Relaxed structures from a DFT study of interstitial H in amorphous Ga-Zn oxide (Ga:Zn = 5:1)

They can include metastable forms and reference structures, such as a clean host or a free molecule. Learned potentials proposed many of the starting structures, and made any amorphous part.

A periodic cell (Ga60HO102Zn12, charge +1), relaxed in r2SCAN:
175
Lattice="12.803 0 0 0 12.803 0 0 0 12.803" pbc="T T T"
O 2.415 8.152 0.07
O 7.661 9.308 0.063
Zn 11.804 10.618 0.067
O 0.421 2.092 0.194
Ga 2.471 9.938 0.222
Ga 9.581 3.146 0.322
Ga 3.947 7.219 0.39
O 5.407 0.25 0.548
O 10.186 1.442 0.519
O 7.624 6.345 0.603
O 9.073 11.787 0.646
Ga 2.252 2.176 0.796
O 11.052 4.237 0.803
O 12.654 7.285 0.908
O 10.47 9.298 0.869
Ga 7.208 12.515 0.973
Ga 5.879 2.182 1.149
O 5.594 4.217 1.081
Ga 7.023 7.964 1.178
O 2.374 0.315 1.269
O 11.995 12.245 1.26
O 1.126 10.461 1.411
O 3.911 10.504 1.376
Zn 1.166 5.916 1.548
O 8.391 3.645 1.644
O 5.23 8.011 1.641
Ga 4.065 12.345 1.559
Ga 7.13 5.017 1.745
Ga 8.748 10.152 1.676
O 3.113 6.143 1.834
Ga 10.253 12.688 1.822
O 7.348 1.33 2.029
H 0.015 1.705 1.984
Ga 11.431 8.107 1.984
O 4.33 2.224 2.149
O 1.978 3.428 2.146
Ga 0.874 12.28 2.096
Zn 3.878 4.219 2.205
O 7.051 11.196 2.272
Ga 10.962 5.018 2.499
O 8.13 8.608 2.57
O 0.286 1.288 2.831
O 10.314 6.776 2.751
Ga 4.471 9.271 2.797
O 12.73 5.271 2.914
O 9.894 11.069 2.91
Ga 8.678 2.383 3.027
Ga 1.231 9.584 3.087
O 9.988 1.002 3.278
O 7.419 5.836 3.321
O 2.771 8.631 3.331
O 4.657 12.59 3.292
O 12.476 8.7 3.407
O 10.192 3.788 3.582
Ga 3.407 6.66 3.64
Ga 1.323 2.644 3.676
O 1.194 11.396 3.744
Ga 8.959 7.516 3.837
Ga 4.397 1.506 3.854
O 4.388 5.015 3.909
Ga 6.231 11.62 3.892
O 4.912 7.655 4.246
O 5.165 10.14 4.297
O 2.827 2.171 4.599
Ga 6.325 6.488 4.601
Ga 9.702 10.564 4.632
Ga 0.304 5.255 4.695
O 1.946 6.138 4.718
Ga 11.005 0.787 4.785
O 8.208 2.687 4.797
O 10.118 8.78 4.899
O 5.444 2.529 4.958
O 0.445 3.461 5.064
O 6.564 0.086 5.182
O 7.94 10.67 5.245
O 7.818 7.412 5.262
Zn 11.939 8.058 5.267
Ga 1.338 12.291 5.333
O 12.782 0.737 5.369
Ga 9.755 3.609 5.359
Ga 4.729 4.168 5.519
O 10.64 11.898 5.568
O 2.979 0.032 5.841
O 11.952 6.13 5.774
Ga 4.552 9.024 5.76
Ga 6.973 1.833 5.892
O 10.799 2.191 5.943
O 5.793 5.559 6.105
O 0.911 8.456 6.161
Ga 2.069 7.003 6.332
Zn 7.811 8.978 6.294
Ga 3.023 1.955 6.522
Ga 12.601 2.394 6.583
O 9.62 4.872 6.612
O 3.781 7.51 6.577
O 3.34 10.226 6.6
Ga 7.346 11.875 6.623
O 0.623 11.262 6.739
O 3.524 3.77 6.845
O 8.102 0.682 7.109
O 5.951 8.656 7.053
Ga 11.704 11.871 7.07
Ga 1.659 9.79 7.186
Ga 3.959 12.053 7.188
O 6.642 3.068 7.315
O 1.407 1.738 7.409
O 5.662 11.396 7.377
Ga 11.285 5.375 7.462
Ga 5.445 6.779 7.505
O 4.383 1.188 7.58
O 12.282 3.791 7.803
Zn 8.044 4.451 7.788
O 1.702 6.1 7.856
O 7.928 10.443 7.903
O 12.007 0.552 8.181
O 7.145 6.138 8.237
O 11.917 7.014 8.379
O 10.919 10.901 8.446
Zn 3.159 4.829 8.45
Ga 5.505 2.296 8.553
O 9.448 8.225 8.566
Ga 6.125 9.989 8.554
O 2.802 11.948 8.709
Ga 1.219 0.354 8.752
Ga 8.405 1.274 8.836
O 9.061 2.963 8.829
Ga 0.823 7.282 8.923
O 1.358 9.124 8.911
O 4.39 6.326 8.962
Ga 9.394 10.033 8.952
O 10.237 5.347 9.171
Ga 7.909 7.393 9.249
Zn 0.413 3.23 9.417
O 6.678 1.222 9.529
Ga 10.573 7.087 9.709
O 6.566 8.539 9.668
Ga 11.316 12.336 9.683
O 9.492 0.177 9.845
O 4.537 3.227 9.845
O 0.364 11.843 9.809
O 2.057 4.156 9.941
O 1.46 1.598 10.095
Ga 10.114 3.76 10.077
O 5.386 10.745 10.143
Ga 1.157 10.319 10.335
Ga 3.844 11.719 10.269
Ga 3.099 2.246 10.544
Ga 5.103 6.561 10.61
O 1.119 6.891 10.701
O 4.21 0.62 10.794
O 11.761 3.276 10.824
O 8.794 7.06 10.826
O 9.148 10.271 10.75
O 6.24 5.173 11.008
Ga 6.02 0.849 11.237
O 11.227 7.83 11.22
Ga 2.063 5.379 11.278
Zn 6.279 9.448 11.424
O 2.673 10.781 11.355
Ga 9.12 12.008 11.467
O 9.047 3.903 11.58
O 11.117 12.099 11.553
Zn 8.002 5.527 11.675
Ga 5.084 3.953 11.801
O 0.308 9.651 11.803
O 3.8 5.658 11.86
O 5.144 7.887 11.854
Zn 9.476 8.647 11.92
O 7.377 12.567 11.869
Ga 0.116 7.809 11.989
O 6.187 2.458 12.138
O 3.339 2.893 12.287
Zn 11.889 0.824 12.474
Ga 12.455 3.719 12.502
O 0.968 4.939 12.652

A periodic cell (Ga60HO102Zn12, charge +1), relaxed in HSE06:
175
Lattice="12.803 0 0 0 12.803 0 0 0 12.803" pbc="T T T"
O 2.433 8.168 0.073
O 7.66 9.297 0.065
Zn 11.792 10.626 0.059
O 0.415 2.099 0.197
Ga 2.486 9.947 0.229
Ga 9.579 3.154 0.335
Ga 3.95 7.223 0.39
O 10.178 1.45 0.531
O 5.415 0.245 0.562
O 7.608 6.338 0.607
O 9.074 11.789 0.646
Ga 2.242 2.174 0.791
O 11.053 4.236 0.815
O 12.652 7.294 0.896
O 10.471 9.299 0.874
Ga 7.213 12.515 0.977
O 5.596 4.202 1.076
Ga 5.886 2.172 1.153
Ga 7.027 7.96 1.185
O 2.379 0.32 1.269
O 11.994 12.247 1.263
O 1.138 10.472 1.406
O 3.915 10.517 1.383
Zn 1.165 5.928 1.538
O 5.233 8.027 1.632
Ga 4.068 12.355 1.568
O 8.387 3.638 1.654
Ga 7.124 5.007 1.745
Ga 8.752 10.154 1.673
O 3.118 6.152 1.837
Ga 10.253 12.687 1.826
O 7.359 1.328 2.024
H 0.034 1.708 1.973
Ga 11.437 8.11 1.981
O 1.994 3.413 2.147
Ga 0.877 12.283 2.091
O 4.353 2.218 2.163
Zn 3.885 4.213 2.204
O 7.057 11.203 2.279
Ga 10.967 5.023 2.506
O 8.14 8.608 2.564
O 0.305 1.292 2.816
O 10.321 6.782 2.753
Ga 4.468 9.271 2.795
O 12.732 5.28 2.914
O 9.886 11.076 2.91
Ga 8.683 2.377 3.03
Ga 1.237 9.595 3.079
O 10.005 1.008 3.278
O 7.389 5.827 3.313
O 2.773 8.643 3.331
O 4.653 12.592 3.302
O 12.489 8.704 3.394
O 10.186 3.801 3.585
Ga 3.412 6.655 3.641
Ga 1.34 2.633 3.675
O 1.194 11.403 3.738
Ga 8.98 7.544 3.837
Ga 4.407 1.51 3.862
O 4.358 5.001 3.919
Ga 6.221 11.624 3.888
O 4.911 7.65 4.24
O 5.174 10.132 4.294
O 2.833 2.155 4.605
Ga 6.331 6.497 4.601
Ga 9.71 10.576 4.632
Ga 0.317 5.261 4.691
O 1.944 6.162 4.721
Ga 11.014 0.791 4.788
O 8.221 2.672 4.8
O 10.132 8.793 4.883
O 5.449 2.528 4.971
O 0.466 3.469 5.05
O 6.58 0.08 5.176
O 7.83 7.415 5.245
O 12.792 0.749 5.35
Zn 11.952 8.057 5.258
O 7.963 10.67 5.266
Ga 1.333 12.293 5.329
Ga 9.759 3.606 5.356
Ga 4.73 4.167 5.521
O 10.655 11.903 5.566
O 11.96 6.127 5.77
Ga 4.551 9.028 5.761
O 2.97 0.023 5.851
Ga 6.979 1.829 5.895
O 10.819 2.201 5.933
O 5.786 5.566 6.097
O 0.913 8.466 6.174
Ga 2.074 7.024 6.33
Zn 7.796 8.98 6.284
Ga 3.023 1.949 6.527
Ga 12.619 2.411 6.564
O 9.63 4.858 6.618
O 3.788 7.515 6.571
O 3.338 10.223 6.608
Ga 7.344 11.874 6.626
O 0.616 11.262 6.728
O 3.531 3.761 6.846
O 5.95 8.658 7.049
O 8.091 0.68 7.118
Ga 11.703 11.866 7.075
Ga 1.656 9.801 7.192
Ga 3.954 12.05 7.191
O 6.646 3.057 7.322
O 1.403 1.729 7.4
O 5.658 11.395 7.371
Ga 11.293 5.37 7.46
Ga 5.446 6.781 7.502
O 4.381 1.184 7.581
O 12.299 3.795 7.792
Zn 8.048 4.448 7.793
O 1.704 6.13 7.854
O 7.921 10.456 7.916
O 12.007 0.539 8.186
O 7.144 6.143 8.231
Zn 3.139 4.838 8.438
O 11.913 7.008 8.382
O 10.907 10.903 8.443
Ga 5.505 2.286 8.553
O 9.442 8.229 8.571
Ga 6.126 9.998 8.553
O 2.799 11.953 8.712
Ga 1.211 0.353 8.751
Ga 8.401 1.273 8.841
O 9.053 2.96 8.855
Ga 0.815 7.293 8.924
O 1.349 9.132 8.913
O 4.397 6.318 8.956
Ga 9.386 10.034 8.953
O 10.25 5.339 9.172
Ga 7.901 7.398 9.243
Zn 0.414 3.235 9.421
O 6.676 1.218 9.533
Ga 10.561 7.081 9.7
O 6.578 8.556 9.656
Ga 11.309 12.329 9.681
O 9.488 0.172 9.843
O 0.36 11.838 9.803
O 4.536 3.199 9.855
O 2.051 4.172 9.937
O 1.472 1.6 10.081
Ga 10.111 3.765 10.09
O 5.367 10.733 10.137
Ga 1.148 10.318 10.341
Ga 3.834 11.707 10.269
Ga 3.109 2.218 10.551
Ga 5.076 6.527 10.616
O 1.104 6.898 10.703
O 9.159 10.275 10.749
O 4.215 0.599 10.805
O 11.758 3.285 10.83
O 8.78 7.049 10.812
O 6.221 5.154 11.014
Ga 6.024 0.841 11.237
O 11.203 7.813 11.216
Ga 2.05 5.385 11.275
Zn 6.264 9.425 11.419
O 2.661 10.778 11.357
Ga 9.118 12.008 11.464
O 11.112 12.11 11.548
O 9.056 3.914 11.594
Zn 7.983 5.527 11.675
Ga 5.077 3.929 11.802
O 5.144 7.861 11.844
O 0.282 9.646 11.791
O 3.782 5.654 11.861
Zn 9.461 8.641 11.914
O 7.379 12.565 11.875
Ga 0.086 7.811 11.977
O 6.18 2.443 12.143
O 3.336 2.878 12.286
Zn 11.871 0.831 12.49
Ga 12.449 3.724 12.507
O 0.963 4.937 12.649

A periodic cell (Ga60HO102Zn12, net moment 1 μB), relaxed in r2SCAN:
175
Lattice="12.803 0 0 0 12.803 0 0 0 12.803" pbc="T T T"
O 2.381 8.183 0.007
O 0.405 2.104 0.091
Zn 11.847 10.641 0.099
Ga 2.465 9.974 0.244
Ga 9.549 3.157 0.282
Ga 3.917 7.221 0.342
O 10.105 1.437 0.422
O 7.661 6.371 0.473
O 5.408 0.285 0.565
O 9.052 11.769 0.618
Ga 2.135 2.221 0.788
O 11.028 4.242 0.786
O 10.493 9.303 0.879
Ga 7.195 12.502 0.948
O 5.561 4.258 0.973
O 12.793 7.31 1.031
Ga 5.879 2.184 1.129
Ga 7.022 7.958 1.121
O 11.93 12.257 1.286
O 1.083 10.522 1.381
O 3.89 10.527 1.379
O 2.265 0.45 1.514
Ga 3.966 12.393 1.488
O 8.338 3.634 1.585
Ga 7.118 5.036 1.604
Zn 1.161 5.793 1.606
O 5.22 8.027 1.574
Ga 8.742 10.148 1.665
O 3.11 6.133 1.802
Ga 10.184 12.713 1.804
O 7.338 1.32 2.011
Ga 11.464 8.108 1.984
O 4.358 2.301 2.155
O 1.894 3.425 2.177
Zn 3.864 4.227 2.182
O 6.992 11.185 2.24
Ga 0.734 12.402 2.235
Ga 10.946 5.013 2.487
O 8.106 8.606 2.517
O 10.313 6.779 2.692
Ga 4.48 9.248 2.794
O 9.8 11.088 2.909
Ga 8.656 2.396 3.006
O 12.694 5.253 2.973
Ga 1.224 9.605 3.041
O 9.959 1.044 3.222
O 0.058 1.161 3.183
O 7.322 5.879 3.161
O 4.566 12.631 3.242
O 2.754 8.623 3.252
O 12.473 8.74 3.416
O 10.109 3.824 3.55
Ga 3.394 6.668 3.618
Ga 1.204 2.562 3.661
Ga 4.309 1.541 3.829
Ga 8.986 7.553 3.775
O 1.184 11.37 3.778
Ga 6.109 11.698 3.798
O 4.366 5.015 3.896
O 4.9 7.679 4.195
O 5.176 10.159 4.274
Ga 11.357 0.887 4.476
Ga 6.316 6.499 4.516
O 2.767 2.203 4.592
Ga 0.312 5.24 4.748
O 1.939 6.166 4.719
Ga 9.78 10.616 4.66
O 8.165 2.71 4.777
O 10.144 8.772 4.829
O 5.401 2.482 4.97
O 6.65 0.015 5.121
O 0.461 3.454 5.106
O 7.846 7.342 5.169
Ga 9.762 3.542 5.339
Zn 11.951 8.07 5.254
O 10.837 11.975 5.343
Ga 1.397 12.235 5.373
Ga 4.756 4.168 5.504
O 8.182 10.557 5.585
O 0.043 0.656 5.693
O 3.019 0.065 5.825
O 10.904 2.171 5.773
O 11.965 6.144 5.829
Ga 4.629 9.093 5.797
Ga 6.961 1.807 5.863
O 5.814 5.58 6.045
O 0.897 8.446 6.188
Ga 2.111 7.042 6.325
Zn 8.122 8.765 6.382
Ga 3.023 1.983 6.516
Ga 12.617 2.396 6.635
O 9.623 4.81 6.602
O 3.827 7.551 6.559
O 3.304 10.235 6.559
Ga 7.354 11.849 6.653
O 3.55 3.795 6.835
O 0.653 11.274 6.81
Ga 11.759 12.111 6.944
O 6.057 8.659 7.034
O 8.049 0.719 7.075
Ga 1.644 9.789 7.199
Ga 3.953 12.066 7.183
O 6.597 3.092 7.279
O 5.604 11.316 7.251
O 1.47 1.841 7.516
Ga 11.253 5.359 7.461
Ga 5.492 6.795 7.458
O 4.381 1.2 7.588
Zn 8.021 4.424 7.747
O 12.262 3.796 7.828
O 1.682 6.127 7.836
O 9.148 8.511 8.077
O 7.186 6.141 8.2
O 12.04 0.674 8.258
O 7.787 10.942 8.325
O 10.861 11.086 8.284
Zn 3.141 4.852 8.42
Ga 5.498 2.317 8.543
O 11.831 7.034 8.509
Ga 6.149 10.03 8.561
O 2.804 11.957 8.7
Ga 1.227 0.363 8.768
Ga 8.366 1.204 8.82
O 9.012 2.905 8.794
Ga 9.361 10.193 8.848
O 4.418 6.31 8.902
Ga 0.798 7.285 8.922
O 1.359 9.098 8.915
Ga 7.967 7.497 9.075
O 10.233 5.248 9.167
Zn 0.421 3.164 9.414
O 6.644 1.21 9.516
O 6.561 8.513 9.653
Ga 11.32 12.358 9.657
O 0.351 11.811 9.762
O 9.501 0.225 9.886
O 4.553 3.214 9.885
O 2.067 4.125 9.915
Ga 10.095 3.635 10.036
Ga 10.711 6.799 9.988
O 5.324 10.709 10.138
O 1.468 1.554 10.159
Ga 1.093 10.285 10.329
Ga 3.799 11.682 10.261
Ga 5.126 6.596 10.544
Ga 3.081 2.273 10.567
O 8.915 7.153 10.618
O 1.142 6.857 10.687
O 9.335 10.239 10.704
O 4.195 0.59 10.816
O 11.749 3.266 10.795
O 6.267 5.211 10.951
Ga 6.027 0.831 11.228
Ga 2.073 5.336 11.264
O 2.615 10.736 11.332
Zn 6.273 9.442 11.398
O 9.06 3.958 11.537
Zn 8.046 5.609 11.525
O 11.282 7.503 11.52
Ga 9.145 11.981 11.451
O 11.147 12.108 11.543
O 0.181 9.587 11.733
Ga 5.125 3.979 11.777
O 3.807 5.66 11.814
O 5.1 7.903 11.808
O 7.351 12.495 11.835
Zn 9.582 8.671 11.914
O 6.2 2.451 12.114
Ga 0.271 7.763 12.093
O 3.306 2.89 12.315
H 3.402 12.714 12.379
Zn 11.865 0.832 12.508
Ga 12.421 3.718 12.479
O 0.946 4.941 12.635
O 7.687 9.291 12.8

A periodic cell (Ga60HO102Zn12, net moment 1 μB), relaxed in HSE06:
175
Lattice="12.803 0 0 0 12.803 0 0 0 12.803" pbc="T T T"
O 2.39 8.194 0.014
O 0.406 2.103 0.087
Zn 11.832 10.651 0.091
Ga 9.549 3.164 0.292
Ga 3.916 7.228 0.343
Ga 2.464 9.979 0.251
O 10.101 1.445 0.428
O 7.642 6.359 0.477
O 5.405 0.27 0.581
O 9.051 11.77 0.617
Ga 2.131 2.206 0.784
O 11.031 4.238 0.796
O 10.495 9.307 0.882
O 5.556 4.237 0.969
O 12.772 7.311 1.002
Ga 7.194 12.499 0.952
Ga 5.878 2.164 1.133
Ga 7.029 7.949 1.131
O 11.931 12.261 1.288
O 1.091 10.528 1.392
O 3.884 10.529 1.391
O 2.268 0.437 1.504
Ga 3.97 12.388 1.512
O 8.333 3.627 1.591
Ga 7.105 5.021 1.603
Zn 1.159 5.82 1.59
O 5.225 8.043 1.561
Ga 8.745 10.151 1.662
O 3.112 6.141 1.804
Ga 10.184 12.713 1.803
O 7.345 1.315 2.005
Ga 11.469 8.115 1.98
O 4.374 2.289 2.168
O 1.906 3.397 2.177
Zn 3.86 4.216 2.183
O 6.999 11.189 2.247
Ga 0.738 12.395 2.235
Ga 10.953 5.02 2.492
O 8.121 8.605 2.511
O 10.323 6.788 2.696
Ga 4.476 9.239 2.796
O 9.793 11.097 2.908
Ga 8.658 2.39 3.006
O 12.7 5.26 2.967
Ga 1.233 9.612 3.046
O 0.074 1.15 3.195
O 9.976 1.052 3.213
O 7.282 5.869 3.151
O 2.756 8.627 3.259
O 4.569 12.628 3.26
O 12.49 8.73 3.403
O 10.102 3.84 3.548
Ga 3.399 6.658 3.621
Ga 1.223 2.547 3.663
Ga 4.323 1.54 3.84
Ga 9.016 7.588 3.779
O 1.183 11.371 3.783
Ga 6.109 11.69 3.804
O 4.328 4.995 3.905
O 4.902 7.668 4.183
O 5.178 10.148 4.275
Ga 11.365 0.89 4.475
Ga 6.328 6.512 4.518
O 2.776 2.179 4.601
Ga 0.325 5.242 4.739
O 1.937 6.185 4.723
Ga 9.782 10.633 4.659
O 8.179 2.696 4.776
O 10.163 8.794 4.816
O 5.41 2.485 4.978
O 6.656 0.012 5.119
O 0.482 3.458 5.093
O 7.865 7.347 5.152
Zn 11.964 8.068 5.25
Ga 9.768 3.542 5.331
O 10.84 11.985 5.346
Ga 1.392 12.237 5.375
Ga 4.756 4.169 5.504
O 8.192 10.565 5.588
O 0.043 0.655 5.697
O 3.011 0.053 5.839
O 10.925 2.186 5.756
O 11.974 6.136 5.821
Ga 4.628 9.101 5.805
Ga 6.968 1.808 5.865
O 5.809 5.589 6.034
O 0.901 8.455 6.201
Ga 2.115 7.058 6.324
Zn 8.105 8.772 6.38
Ga 3.027 1.975 6.522
O 3.833 7.554 6.548
Ga 12.635 2.406 6.619
O 9.634 4.795 6.606
O 3.304 10.229 6.58
Ga 7.352 11.853 6.65
O 3.559 3.785 6.838
O 0.647 11.271 6.804
Ga 11.761 12.115 6.946
O 6.056 8.659 7.029
O 8.042 0.722 7.079
Ga 1.64 9.798 7.209
Ga 3.949 12.063 7.192
O 6.603 3.085 7.286
O 5.602 11.317 7.25
O 1.47 1.831 7.509
Ga 11.264 5.351 7.455
Ga 5.492 6.798 7.455
O 4.384 1.195 7.587
O 12.283 3.798 7.815
Zn 8.025 4.424 7.751
O 1.687 6.155 7.838
O 9.14 8.52 8.076
O 7.183 6.148 8.197
O 12.041 0.663 8.264
O 7.787 10.95 8.314
O 10.856 11.089 8.282
Zn 3.124 4.857 8.409
Ga 5.498 2.31 8.542
O 11.827 7.035 8.498
Ga 6.153 10.049 8.566
O 2.803 11.964 8.709
Ga 1.22 0.365 8.77
Ga 8.367 1.208 8.82
O 9.009 2.907 8.818
Ga 9.355 10.2 8.842
O 4.422 6.305 8.896
Ga 0.787 7.297 8.921
O 1.349 9.107 8.922
Ga 7.955 7.508 9.066
O 10.264 5.237 9.169
Zn 0.419 3.168 9.419
O 6.648 1.214 9.516
O 6.576 8.544 9.639
Ga 11.315 12.351 9.654
O 0.349 11.812 9.764
O 9.496 0.22 9.88
O 4.552 3.194 9.89
O 2.062 4.137 9.914
Ga 10.697 6.807 9.965
O 1.478 1.559 10.148
Ga 10.095 3.64 10.05
O 5.314 10.709 10.138
Ga 1.095 10.294 10.336
Ga 3.796 11.681 10.266
Ga 3.089 2.258 10.571
Ga 5.088 6.55 10.556
O 8.904 7.138 10.598
O 1.121 6.863 10.687
O 9.331 10.248 10.695
O 4.203 0.58 10.821
O 11.748 3.268 10.804
O 6.245 5.187 10.962
Ga 6.032 0.826 11.221
Ga 2.055 5.343 11.262
O 2.612 10.743 11.34
Zn 6.257 9.417 11.394
Ga 9.139 11.983 11.446
O 9.067 3.967 11.549
Zn 8.026 5.606 11.523
O 11.262 7.539 11.482
O 11.138 12.115 11.537
O 0.188 9.599 11.74
Ga 5.117 3.951 11.788
O 3.785 5.657 11.817
O 5.096 7.876 11.793
O 7.352 12.499 11.843
Zn 9.563 8.676 11.903
O 6.193 2.431 12.122
Ga 0.238 7.776 12.072
O 3.306 2.875 12.316
H 3.416 12.726 12.375
Zn 11.852 0.837 12.518
Ga 12.42 3.715 12.487
O 0.941 4.936 12.634
O 7.687 9.276 12.801

A periodic cell (Ga60HO102Zn12, charge -1), relaxed in r2SCAN:
175
Lattice="12.803 0 0 0 12.803 0 0 0 12.803" pbc="T T T"
H 3.07 11.936 0.002
O 0.417 2.121 0.094
O 2.389 8.297 0.063
Zn 11.883 10.66 0.109
Ga 2.611 10.132 0.216
Ga 9.554 3.163 0.285
O 10.114 1.446 0.428
Ga 3.895 7.276 0.359
O 5.393 0.305 0.533
O 7.707 6.374 0.476
O 9.058 11.778 0.613
Ga 2.143 2.261 0.827
O 11.033 4.247 0.79
O 10.503 9.31 0.869
Ga 7.177 12.518 0.939
O 5.57 4.294 0.952
O 0.01 7.314 1.036
Ga 5.85 2.179 1.107
Ga 7.024 7.955 1.098
O 11.939 12.269 1.291
O 1.139 10.566 1.356
Ga 3.908 12.324 1.378
O 4.023 10.406 1.511
O 8.349 3.646 1.587
Ga 7.127 5.047 1.6
Zn 1.149 5.762 1.619
O 5.247 7.914 1.614
O 2.269 0.592 1.701
Ga 8.729 10.159 1.658
O 3.088 6.147 1.807
Ga 10.187 12.712 1.805
O 7.322 1.339 1.995
Ga 11.47 8.11 1.971
O 4.357 2.37 2.149
O 1.864 3.494 2.192
Zn 3.884 4.28 2.172
O 7.018 11.207 2.238
Ga 0.751 12.433 2.241
Ga 10.932 5.016 2.494
O 8.1 8.609 2.507
O 10.308 6.787 2.68
Ga 4.522 9.181 2.851
O 9.813 11.079 2.9
Ga 8.635 2.393 3.001
O 12.669 5.281 2.995
Ga 1.258 9.607 2.988
O 9.929 1.035 3.226
O 0.006 1.183 3.193
O 7.348 5.858 3.175
O 4.561 12.639 3.157
O 2.754 8.596 3.317
O 12.486 8.765 3.385
Ga 1.185 2.564 3.648
O 10.106 3.817 3.556
Ga 3.376 6.678 3.626
Ga 4.269 1.528 3.779
Ga 8.976 7.555 3.763
O 1.172 11.368 3.769
Ga 6.066 11.707 3.764
O 4.401 5.045 3.896
O 4.906 7.675 4.219
O 5.213 10.15 4.315
Ga 11.341 0.891 4.475
Ga 6.313 6.48 4.511
O 2.75 2.206 4.576
O 1.954 6.114 4.741
Ga 9.788 10.608 4.651
O 8.146 2.709 4.774
Ga 0.304 5.231 4.765
O 10.153 8.764 4.81
O 5.371 2.466 4.948
O 6.64 0.006 5.1
O 0.442 3.445 5.109
O 7.84 7.348 5.162
Zn 11.967 8.066 5.211
Ga 9.748 3.531 5.341
O 10.828 11.978 5.343
Ga 1.395 12.233 5.358
Ga 4.761 4.163 5.497
O 8.205 10.55 5.597
O 0.038 0.65 5.696
O 3.023 0.061 5.799
Ga 6.928 1.799 5.849
O 10.888 2.162 5.784
O 11.954 6.144 5.835
Ga 4.642 9.107 5.825
O 5.822 5.574 6.055
O 0.912 8.424 6.135
Ga 2.125 7.026 6.327
Zn 8.117 8.76 6.385
Ga 3.027 1.986 6.493
Ga 12.612 2.386 6.64
O 9.614 4.802 6.604
O 3.835 7.555 6.573
O 3.301 10.235 6.566
Ga 7.348 11.844 6.63
O 3.547 3.801 6.824
O 0.645 11.258 6.782
Ga 11.765 12.114 6.936
O 8.023 0.721 7.066
O 6.067 8.659 7.057
Ga 1.63 9.77 7.155
O 5.603 11.309 7.242
Ga 3.955 12.074 7.17
O 6.581 3.094 7.27
O 4.4 1.204 7.549
O 1.479 1.843 7.503
Ga 11.243 5.353 7.466
Ga 5.5 6.795 7.467
Zn 8.008 4.42 7.746
O 12.251 3.788 7.832
O 1.695 6.114 7.838
O 9.149 8.521 8.079
O 7.199 6.15 8.206
O 12.049 0.678 8.252
O 7.797 10.957 8.318
O 10.875 11.089 8.285
Zn 3.166 4.835 8.439
Ga 5.489 2.313 8.545
O 11.838 6.993 8.527
Ga 6.164 10.05 8.576
O 2.81 11.991 8.675
Ga 1.243 0.374 8.767
Ga 8.35 1.193 8.816
O 9.001 2.896 8.789
O 1.288 9.079 8.85
Ga 9.368 10.204 8.847
O 4.427 6.319 8.915
Ga 0.805 7.261 8.928
Ga 7.977 7.507 9.087
O 10.212 5.241 9.173
Zn 0.43 3.179 9.418
O 6.638 1.222 9.525
O 6.57 8.526 9.668
Ga 11.335 12.365 9.657
O 0.369 11.821 9.764
O 9.502 0.223 9.871
O 4.527 3.233 9.865
O 2.048 4.16 9.914
Ga 10.085 3.622 10.032
Ga 10.73 6.771 10.017
O 5.372 10.772 10.142
O 1.47 1.575 10.152
Ga 1.076 10.252 10.279
Ga 3.789 11.686 10.256
Ga 3.107 2.224 10.594
Ga 5.121 6.636 10.562
O 8.933 7.162 10.627
O 1.193 6.907 10.702
O 9.348 10.247 10.704
O 4.189 0.595 10.775
O 11.742 3.266 10.794
O 6.263 5.242 10.952
O 2.687 10.502 11.129
Ga 5.994 0.82 11.238
Ga 2.078 5.353 11.268
Zn 6.273 9.484 11.403
O 9.056 3.954 11.536
Zn 8.05 5.613 11.522
O 11.319 7.471 11.541
Ga 9.154 11.993 11.452
O 11.154 12.136 11.54
O 0.119 9.607 11.679
Ga 5.122 4.008 11.777
O 3.806 5.695 11.825
O 5.099 7.946 11.823
O 7.362 12.515 11.831
Zn 9.629 8.678 11.912
O 6.179 2.468 12.095
Ga 0.329 7.816 12.117
O 3.301 2.906 12.322
Zn 11.877 0.847 12.517
Ga 12.423 3.726 12.474
O 0.939 4.955 12.627
O 7.686 9.305 12.799
